Relaxed surfaces of ZnTeO4 (Pbcn)

Miller indices refer to the conventional cell with roughly a = 4.7 Å, b = 5.6 Å, c = 10.3 Å. A slab's termination, or an adsorbate's site, needn't be the most stable one. Unless it was free, the lattice is the bulk crystal's, which may come from another functional.

A (110) slab (48 O, 12 Te and 12 Zn atoms), relaxed in r2SCAN+rVV10:
72
Lattice="7.2427 0 0 0 10.2909 0 0 0 24.9561" pbc="T T F"
O 2.3 1.291 7.167
O 5.92 3.846 7.168
O 7.034 7.126 7.696
O 3.412 8.302 7.696
Zn 6.016 5.562 7.939
Zn 2.392 9.865 7.935
O 0.046 1.836 8.304
O 3.667 3.302 8.305
Te 5.482 2.526 8.385
Te 1.86 2.61 8.384
O 4.833 0.853 8.683
O 1.212 4.284 8.684
O 4.353 5.996 8.993
O 0.733 9.433 8.992
Te 0.081 7.722 9.421
Te 3.701 7.707 9.422
O 1.909 6.946 9.657
O 5.53 8.483 9.656
O 2.156 1.731 10.054
O 5.777 3.407 10.054
O 6.796 6.051 10.182
O 3.175 9.377 10.183
Zn 1.31 5.166 10.598
Zn 4.931 10.263 10.598
Zn 4.828 5.172 10.812
Zn 1.208 10.257 10.811
O 6.619 0.963 11.057
O 2.998 4.175 11.058
O 4.004 6.969 11.337
O 0.382 8.46 11.336
O 4.339 1.809 11.746
O 0.718 3.329 11.746
Te 2.554 2.554 11.875
Te 6.175 2.585 11.875
O 1.903 0.903 12.441
O 5.525 4.235 12.442
O 1.267 6.048 12.515
O 4.888 9.381 12.514
Te 0.617 7.699 13.081
Te 4.238 7.73 13.081
O 6.074 6.955 13.21
O 2.452 8.475 13.21
O 6.409 1.824 13.619
O 2.788 3.315 13.62
O 3.794 6.109 13.899
O 0.173 9.321 13.898
Zn 5.585 0.027 14.144
Zn 1.963 5.111 14.145
Zn 1.861 0.02 14.358
Zn 5.482 5.118 14.359
O 3.617 0.906 14.774
O 7.239 4.232 14.773
O 1.015 6.876 14.902
O 4.637 8.552 14.902
O 1.262 1.801 15.299
O 4.883 3.337 15.3
Te 3.09 2.576 15.535
Te 6.712 2.561 15.535
O 6.06 0.85 15.963
O 2.438 4.288 15.964
O 5.58 5.998 16.273
O 1.959 9.429 16.273
Te 4.932 7.672 16.572
Te 1.31 7.756 16.572
O 3.124 6.981 16.652
O 6.746 8.447 16.651
Zn 4.397 0.417 17.017
Zn 0.778 4.719 17.021
O 3.379 1.98 17.26
O 7.001 3.157 17.26
O 0.871 6.436 17.79
O 4.493 8.992 17.788

A (110) slab (48 O, 12 Te and 12 Zn atoms), relaxed in r2SCAN+rVV10:
72
Lattice="7.2427 0 0 0 10.2909 0 0 0 24.766" pbc="T T F"
O 4.223 6.194 7.059
O 0.601 9.242 7.059
O 1.836 6.946 7.906
O 5.458 8.49 7.906
O 2.215 1.77 8.033
O 5.837 3.376 8.033
Te 3.651 7.641 7.999
Te 0.03 7.795 7.999
O 6.767 6.032 8.236
O 3.146 9.404 8.236
Zn 1.124 0.267 8.54
Zn 4.746 4.878 8.54
O 6.533 0.921 9.034
O 2.912 4.224 9.034
Zn 1.166 5.147 9.033
Zn 4.787 10.289 9.033
Te 2.504 2.484 9.719
Te 6.125 2.662 9.719
O 3.973 6.903 9.689
O 0.352 8.533 9.689
O 4.322 1.801 9.827
O 0.701 3.344 9.827
O 1.84 0.897 10.482
O 5.462 4.248 10.482
O 1.208 6.13 10.762
O 4.829 9.307 10.762
O 6.041 6.959 11.424
O 2.419 8.478 11.424
Te 0.578 7.723 11.499
Te 4.2 7.714 11.499
O 6.422 1.796 11.552
O 2.8 3.35 11.552
O 3.72 6.056 12.151
O 0.099 9.38 12.151
Zn 1.902 0 12.383
Zn 5.524 0 12.383
Zn 1.902 5.145 12.383
Zn 5.524 5.145 12.383
O 3.706 0.911 12.615
O 0.084 4.235 12.615
O 1.004 6.941 13.214
O 4.626 8.495 13.214
O 1.385 1.813 13.342
Te 3.227 2.568 13.267
Te 6.848 2.577 13.267
O 5.007 3.332 13.342
O 6.218 0.984 14.004
O 2.597 4.161 14.004
O 5.586 6.043 14.284
O 1.964 9.394 14.284
O 3.104 6.946 14.939
O 6.725 8.49 14.939
Te 4.922 7.629 15.047
Te 1.301 7.807 15.047
O 3.453 1.758 15.077
O 7.074 3.388 15.077
Zn 6.26 0.002 15.733
Zn 2.639 5.144 15.733
O 0.893 6.067 15.732
O 4.514 9.37 15.732
Zn 6.302 5.413 16.226
Zn 2.68 10.024 16.226
O 0.659 0.887 16.53
O 4.28 4.258 16.53
O 5.211 6.915 16.733
O 1.589 8.521 16.733
Te 3.775 2.495 16.767
Te 0.153 2.65 16.767
O 5.59 1.8 16.86
O 1.969 3.345 16.86
O 3.203 1.049 17.707
O 6.825 4.097 17.707

A (112) slab (64 O, 16 Te and 16 Zn atoms), relaxed in r2SCAN+rVV10:
96
Lattice="7.2427 0 0 -1.2682 12.52 0 0 0 25.7248" pbc="T T F"
O 6.806 4.066 7.248
O 2.988 9.428 7.276
O 6.519 5.469 7.541
O 0.491 8.349 7.453
O 4.231 1.873 7.614
Te 4.945 9.823 7.788
O 3.459 4.584 7.907
O 1.722 11.765 7.95
Te 1.312 9.903 8.009
O -0.471 10.696 8.255
Zn 0.759 6.423 8.433
Zn 4.817 0.253 8.513
O 6.795 1.249 8.458
O 1.786 2.324 8.501
Zn 4.783 5.783 8.52
Zn 1.296 0.199 8.627
Te -0.019 3.042 8.939
Te 3.577 3.022 8.9
O 5.145 8.228 8.851
O 4.313 11.053 9.052
O 2.416 7.067 9.264
O 5.449 3.525 9.57
O 0.699 4.651 9.582
O 1.619 9.65 9.865
O 3.933 1.251 10.062
O 0.1 7.364 10.301
O 4.931 6.199 10.411
O 3.14 3.779 10.572
O -0.017 12.358 10.575
Te 1.95 7.896 10.85
Te 5.558 7.91 10.805
O 0.372 2.483 10.863
O 5.991 9.716 11.059
O 3.736 8.592 11.215
Zn 1.336 4.345 11.41
Zn 4.887 4.326 11.432
Zn 4.26 10.673 11.394
O 6.046 0.205 11.527
Zn 0.618 10.648 11.479
O 2.492 11.598 11.632
Te 4.189 0.879 11.917
O 2.2 6.285 11.874
Te 0.57 0.905 11.953
O 6.68 4.929 12.236
O 1.261 8.912 12.259
O 4.868 2.544 12.419
O 2.416 1.459 12.461
O 5.836 7.546 12.701
O -0.312 11.738 13.024
O 1.924 4.22 13.306
O 4.375 5.305 13.264
O 0.112 1.835 13.488
O 4.262 10.372 13.466
Te 2.602 5.885 13.808
Te 6.222 5.859 13.772
O 4.592 0.479 13.851
O 3.031 7.686 14.093
O 0.746 6.559 14.197
Zn 4.905 8.636 14.246
Zn 1.905 2.438 14.293
Zn 5.456 2.419 14.315
Zn 1.264 8.611 14.331
O 1.788 10.692 14.51
O -0.468 9.568 14.666
O 6.42 4.281 14.862
Te -0.034 11.374 14.92
Te 3.573 11.388 14.875
O 5.541 6.926 15.15
O 3.652 2.985 15.153
O 1.861 0.565 15.314
O 5.424 11.92 15.424
O 2.859 5.513 15.663
O 3.904 9.634 15.86
O 6.093 2.113 16.143
O 1.343 3.239 16.154
O 3.108 12.217 16.461
O 1.21 8.231 16.672
Te 3.215 3.742 16.825
Te 6.811 3.722 16.786
O 0.378 11.056 16.874
Zn 5.496 6.565 17.098
Zn 2.009 0.981 17.204
O 5.006 4.44 17.224
Zn 1.975 6.511 17.211
Zn 6.033 0.341 17.292
O -0.003 5.515 17.267
O 5.995 8.588 17.47
Te 4.212 9.381 17.716
O 3.333 2.18 17.818
O 3.802 7.519 17.775
Te 0.579 9.461 17.937
O 2.561 4.891 18.111
O 0.273 1.295 18.183
O 5.033 10.935 18.272
O 2.536 9.856 18.449
O -0.014 2.698 18.477

A (111) slab (64 O, 16 Te and 16 Zn atoms), relaxed in r2SCAN+rVV10 with the first 38 atoms held:
96
Lattice="7.2427 0 0 2.9872 10.891 0 0 0 27.7357" pbc="T T F"
O 1.784 4.572 11.788
Te 3.564 5.322 11.976
Te 7.185 5.322 11.976
O 7.854 7.059 11.967
O 7.361 9.919 12.074
O 3.045 1.529 12.21
Zn 1.268 2.528 12.183
Zn 4.89 2.528 12.183
O 6.734 3.526 12.157
O 5.405 6.028 12.292
O 4.913 8.887 12.399
Te 5.581 10.624 12.391
Te 9.203 10.624 12.391
O 0.753 0.483 12.579
O 3.113 6.622 13.23
O 3.953 4.005 13.426
O 5.547 1.092 13.472
O 9.447 9.319 13.806
O 7.574 5.46 13.93
Zn 4.89 7.389 13.868
Zn 8.511 7.389 13.868
O 1.245 2.796 14.264
O 5.826 10.774 14.31
O 6.666 8.157 14.506
O 6.039 3.405 15.157
Te 4.198 4.155 15.345
Te 7.819 4.155 15.345
O 4.866 5.892 15.336
O 4.374 8.751 15.443
O 3.747 2.358 15.526
O 7.3 0.362 15.579
Zn 1.902 1.36 15.552
Zn 5.524 1.36 15.552
O 2.418 4.86 15.661
O 9.168 7.72 15.768
Te 2.594 9.457 15.76
Te 6.215 9.457 15.76
O 7.995 10.207 15.948
O 6.519 7.588 7.045
O 7.228 4.997 7.475
O 1.687 2.358 7.629
O 5.325 10.705 7.63
Zn 6.288 9.209 7.918
O 4.834 5.674 8.426
O 5.88 2.611 8.481
O 2.543 4.738 8.533
Te 6.666 6.418 8.463
O 3.687 8.206 8.474
Zn 7.822 3.592 8.613
O 7.272 0.222 8.709
Te 3.077 6.502 8.721
Te 1.845 1.041 8.904
Zn 4.171 3.621 8.874
O 8.521 7.145 8.928
O 7.87 10.05 8.905
Te 5.554 0.868 9.1
O 3.744 1.634 9.272
O 6.182 7.869 9.688
O 6.965 5.19 10.064
O 1.168 2.281 10.169
Zn 4.29 8.706 10.42
O 5.178 10.524 10.406
Zn 7.911 8.489 10.506
O 3.381 6.672 10.6
O 4.215 3.972 10.873
O 5.81 1.093 10.965
O 9.638 9.35 11.092
O 7.384 5.429 16.644
O 0.981 2.795 16.771
O 5.564 10.807 16.862
O 6.398 8.107 17.136
Zn 1.868 6.29 17.23
O 4.602 4.255 17.33
Zn 5.489 6.073 17.316
O 5.624 1.607 17.566
O 2.814 9.589 17.672
O 3.597 6.909 18.048
O 3.048 2.254 18.463
Te 1.238 3.02 18.636
Te 4.947 2.847 18.831
O 1.91 4.729 18.831
O 8.501 7.634 18.808
Zn 2.621 0.267 18.862
O 6.763 3.666 19.027
Te 6.702 8.277 19.015
Zn 6.213 0.296 19.123
O 7.236 10.041 19.203
O 0.912 1.277 19.255
O 6.092 6.573 19.261
Te 3.113 8.361 19.272
O 4.945 9.105 19.309
Zn 3.491 5.569 19.818
O 5.105 1.53 20.107
O 4.454 4.074 20.106
O 9.794 9.782 20.261
O 3.26 7.191 20.69

A (010) slab (32 O, 8 Te and 8 Zn atoms), relaxed in r2SCAN+rVV10:
48
Lattice="4.6514 0 0 0 10.2909 0 0 0 24.9637" pbc="T T F"
O 4.027 6.897 6.275
O 1.099 9.434 6.982
Te 0.141 7.977 7.451
O 3.518 3.396 7.938
O 1.223 1.886 8.009
Zn 2.093 0.271 8.487
O 1.251 6.896 8.54
O 3.429 8.617 8.593
Zn 2.484 4.703 8.763
Te 4.624 2.561 9.156
O 3.722 0.909 9.434
O 0.836 4.228 9.549
O 3.316 6.145 9.788
O 1.332 9.281 9.842
Te 2.324 7.709 10.05
O 1.05 1.793 10.816
O 3.453 3.343 10.759
Zn 4.595 0.043 11.074
Zn 0 5.076 11.129
O 1.144 6.917 11.345
O 3.51 8.497 11.329
Te 2.296 2.541 12.068
O 3.172 0.907 12.268
O 1.418 4.177 12.312
O 3.744 6.077 12.591
O 0.846 9.347 12.635
Te 4.622 7.713 12.835
O 1.184 1.757 13.574
O 3.47 3.337 13.558
Zn 2.326 5.178 13.774
Zn 2.269 10.211 13.829
O 1.127 6.911 14.144
O 3.375 8.461 14.087
Te 4.649 2.545 14.853
O 3.658 0.973 15.061
O 0.99 4.109 15.115
O 3.162 6.026 15.354
O 1.397 9.345 15.469
Te 2.299 7.693 15.747
Zn 0.158 5.551 16.139
O 1.104 1.637 16.31
O 3.577 3.358 16.363
Zn 4.419 9.983 16.415
O 3.549 8.368 16.893
O 1.192 6.858 16.965
Te 2.467 2.277 17.452
O 3.425 0.82 17.921
O 1.701 3.357 18.628

A (001) slab (16 O, 4 Te and 4 Zn atoms), relaxed in r2SCAN+rVV10:
24
Lattice="4.6514 0 0 0 5.5516 0 0 0 24.5509" pbc="T T F"
Zn 2.276 2.398 7.809
O 0.718 1.429 8.006
O 1.631 4.252 7.995
O 3.218 0.581 8.998
O 3.695 3.192 8.959
Te 0.012 1.682 9.717
Te 2.347 4.549 9.667
O 0.924 0.076 10.412
O 1.398 2.879 10.38
O 3.142 4.45 11.349
O 3.893 1.671 11.416
Zn 2.329 2.774 12.233
Zn 0.004 0.002 12.317
O 1.567 1.105 13.135
O 0.816 3.878 13.202
O 3.25 2.7 14.139
O 3.724 5.448 14.171
Te 2.338 1.093 14.834
Te 0.021 3.779 14.884
O 0.892 2.195 15.553
O 1.369 5.136 15.592
O 3.043 1.347 16.545
O 3.957 4.076 16.556
Zn 4.602 0.377 16.742

A (110) slab (80 O, 20 Te and 20 Zn atoms), relaxed in r2SCAN+rVV10 with the first 48 atoms held:
120
Lattice="7.2427 0 0 0 10.2909 0 0 0 32.0869" pbc="T T F"
O 1.245 6.08 12.573
O 4.866 9.356 12.573
O 6.039 6.948 13.218
Te 0.577 7.718 13.15
Te 4.198 7.718 13.15
O 2.418 8.488 13.218
O 6.46 1.803 13.571
O 2.839 3.343 13.571
O 3.747 6.08 13.909
O 0.126 9.356 13.909
Zn 1.902 0 14.261
Zn 5.524 0 14.261
Zn 1.902 5.145 14.261
Zn 5.524 5.145 14.261
O 3.679 0.934 14.612
O 0.058 4.211 14.612
O 0.966 6.948 14.951
O 4.587 8.488 14.951
O 1.387 1.803 15.304
O 5.008 3.343 15.304
Te 3.228 2.573 15.371
Te 6.849 2.573 15.371
O 6.181 0.934 15.948
O 2.56 4.211 15.948
O 5.5 6.08 16.139
O 1.879 9.356 16.139
Te 1.211 7.718 16.715
Te 4.832 7.718 16.715
O 3.052 6.948 16.783
O 6.673 8.488 16.783
O 3.473 1.803 17.136
O 7.094 3.343 17.136
O 0.76 6.08 17.474
O 4.381 9.356 17.474
Zn 2.536 0 17.826
Zn 6.158 0 17.826
Zn 2.536 5.145 17.826
Zn 6.158 5.145 17.826
O 0.692 0.934 18.178
O 4.313 4.211 18.178
O 5.221 6.948 18.516
O 1.6 8.488 18.516
O 5.642 1.803 18.869
Te 0.241 2.573 18.937
Te 3.862 2.573 18.937
O 2.021 3.343 18.869
O 3.194 0.934 19.514
O 6.815 4.211 19.514
O 2.3 1.285 7.162
O 5.922 3.86 7.162
O 7.018 7.132 7.737
O 3.397 8.304 7.737
Zn 5.991 5.574 7.942
Zn 2.37 9.863 7.942
O 0.043 1.839 8.273
O 3.665 3.307 8.273
Te 5.476 2.523 8.36
Te 1.855 2.623 8.36
O 4.831 0.856 8.69
O 1.209 4.29 8.69
O 4.344 6.009 9.015
O 0.723 9.428 9.015
Te 0.062 7.723 9.466
Te 3.683 7.713 9.466
O 1.892 6.949 9.691
O 5.513 8.488 9.691
O 2.159 1.737 10.03
O 5.78 3.409 10.03
O 6.784 6.047 10.222
O 3.162 9.389 10.221
Zn 1.307 5.193 10.647
Zn 4.928 10.244 10.647
Zn 4.844 5.206 10.821
Zn 1.222 10.231 10.821
O 6.63 0.955 11.026
O 3.009 4.191 11.026
O 3.983 6.976 11.374
O 0.362 8.46 11.374
O 4.352 1.806 11.72
O 0.73 3.34 11.72
Te 2.57 2.565 11.821
Te 6.191 2.581 11.821
O 1.898 0.933 12.418
O 5.52 4.213 12.418
O 2.54 6.078 19.669
O 6.162 9.358 19.669
Te 1.869 7.71 20.266
Te 5.49 7.726 20.266
O 0.087 6.951 20.367
O 3.708 8.485 20.367
O 0.455 1.831 20.713
O 4.077 3.315 20.713
O 5.051 6.1 21.061
O 1.43 9.336 21.061
Zn 6.838 0.06 21.266
Zn 3.217 5.085 21.266
Zn 3.132 0.047 21.44
Zn 6.753 5.098 21.44
O 4.898 0.902 21.865
O 1.277 4.244 21.865
O 2.28 6.882 22.057
O 5.901 8.554 22.057
O 2.547 1.803 22.396
O 6.169 3.342 22.396
Te 0.756 2.568 22.621
Te 4.377 2.578 22.621
O 0.095 0.863 23.072
O 3.716 4.282 23.072
O 6.851 6.001 23.397
O 3.23 9.435 23.397
Te 6.206 7.668 23.727
Te 2.584 7.768 23.727
O 4.395 6.984 23.813
O 0.774 8.452 23.813
Zn 5.69 0.428 24.145
Zn 2.069 4.717 24.145
O 4.663 1.987 24.35
O 1.042 3.159 24.35
O 2.138 6.431 24.925
O 5.76 9.006 24.925
